Relaxed crystal structures

FeSi (P21/c), relaxed in r2SCAN:
{"group": "P2_1/c", "cell": {"a": 4.382, "b": 4.363, "c": 5.254, "beta": 119.31}, "sites": [["Fe", "4e", 0.8218, 0.1444, 0.1115], ["Si", "4e", 0.3233, 0.3522, 0.097]]}

MnSi (P21/c), relaxed in r2SCAN:
{"group": "P2_1/c", "cell": {"a": 4.489, "b": 4.508, "c": 5.301, "beta": 119.09}, "sites": [["Mn", "4e", 0.8146, 0.1407, 0.1059], ["Si", "4e", 0.3197, 0.3565, 0.0876]]}

MnSi (P213), relaxed in PBEsol:
{"group": "P2_13", "cell": {"a": 4.471}, "sites": [["Mn", "4a", 0.1371, 0.1371, 0.1371], ["Si", "4a", 0.8454, 0.8454, 0.8454]]}

FeSi (C2/m), relaxed in r2SCAN:
{"group": "C2/m", "cell": {"a": 11.341, "b": 3.787, "c": 4.718, "beta": 104.91}, "sites": [["Fe", "2a", 0, 0, 0], ["Fe", "2c", 0, 0, 0.5], ["Fe", "4i", 0.205, 0, 0.3527], ["Si", "4i", 0.1894, 0, 0.8439], ["Si", "4i", 0.4319, 0, 0.6919]]}

FeSi (P21/c), relaxed in r2SCAN:
{"group": "P2_1/c", "cell": {"a": 4.431, "b": 4.351, "c": 8.998, "beta": 90.35}, "sites": [["Fe", "4e", 0.8557, 0.2539, 0.0539], ["Fe", "4e", 0.3675, 0.4741, 0.2006], ["Si", "4e", 0.6488, 0.763, 0.0383], ["Si", "4e", 0.144, 0.953, 0.2033]]}
